Relaxed structures: AgAlS2

In AgAlS2, every S atom was replaced by Se or Te. Each began in the structure of AgAlS2, and the atoms and the lattice relaxed within its symmetry.

AgAlSe2 (Pna21), relaxed in HSE06:
{"group": "Pna2_1", "cell": {"a": 6.978, "b": 8.415, "c": 6.781}, "sites": [["Ag", "4a", 0.0912, 0.1229, 0.0015], ["Al", "4a", 0.0698, 0.6259, 0.0078], ["Se", "4a", 0.0564, 0.61, 0.6536], ["Se", "4a", 0.1005, 0.1407, 0.6103]]}

AgAlSe2 (Pna21), relaxed in PBEsol:
{"group": "Pna2_1", "cell": {"a": 6.933, "b": 8.263, "c": 6.729}, "sites": [["Ag", "4a", 0.0952, 0.1235, 0.9994], ["Al", "4a", 0.0717, 0.626, 0.0086], ["Se", "4a", 0.0591, 0.615, 0.6508], ["Se", "4a", 0.0964, 0.1351, 0.6143]]}

AgAlSe2 (Pna21), relaxed in r2SCAN:
{"group": "Pna2_1", "cell": {"a": 6.951, "b": 8.389, "c": 6.777}, "sites": [["Ag", "4a", 0.0903, 0.1239, 0.0004], ["Al", "4a", 0.0705, 0.6257, 0.008], ["Se", "4a", 0.0572, 0.6104, 0.6538], ["Se", "4a", 0.0989, 0.1398, 0.611]]}

AgAlTe2 (Pna21), relaxed in PBEsol:
{"group": "Pna2_1", "cell": {"a": 7.506, "b": 8.823, "c": 7.22}, "sites": [["Ag", "4a", 0.0936, 0.1231, 0.0014], ["Al", "4a", 0.0744, 0.6265, 0.0076], ["Te", "4a", 0.0673, 0.621, 0.6421], ["Te", "4a", 0.0923, 0.129, 0.622]]}

AgAlTe2 (Pna21), relaxed in r2SCAN:
{"group": "Pna2_1", "cell": {"a": 7.553, "b": 8.943, "c": 7.292}, "sites": [["Ag", "4a", 0.0922, 0.1232, 0.0013], ["Al", "4a", 0.0733, 0.6262, 0.0075], ["Te", "4a", 0.0651, 0.6177, 0.6452], ["Te", "4a", 0.0944, 0.1325, 0.6192]]}

AgAlSe2 (Pna21), held on the lattice of AgAlS2, relaxed in HSE06:
{"group": "Pna2_1", "cell": {"a": 6.627, "b": 8.033, "c": 6.459}, "sites": [["Ag", "4a", 0.1085, 0.1732, 0.9812], ["Al", "4a", 0.0887, 0.6386, 0.023], ["Se", "4a", 0.0655, 0.5926, 0.6668], ["Se", "4a", 0.0692, 0.1119, 0.6021]]}

AgAlSe2 (Pna21), held on the lattice of AgAlS2, relaxed in PBEsol:
{"group": "Pna2_1", "cell": {"a": 6.577, "b": 7.866, "c": 6.411}, "sites": [["Ag", "4a", 0.1208, 0.1986, 0.9659], ["Al", "4a", 0.092, 0.6454, 0.0328], ["Se", "4a", 0.0634, 0.095, 0.6032], ["Se", "4a", 0.0766, 0.5892, 0.6713]]}

AgAlSe2 (Pna21), held on the lattice of AgAlS2, relaxed in r2SCAN:
{"group": "Pna2_1", "cell": {"a": 6.597, "b": 8.006, "c": 6.456}, "sites": [["Ag", "4a", 0.1159, 0.1816, 0.9757], ["Al", "4a", 0.0923, 0.6399, 0.0258], ["Se", "4a", 0.0637, 0.1078, 0.6016], ["Se", "4a", 0.065, 0.5911, 0.6701]]}
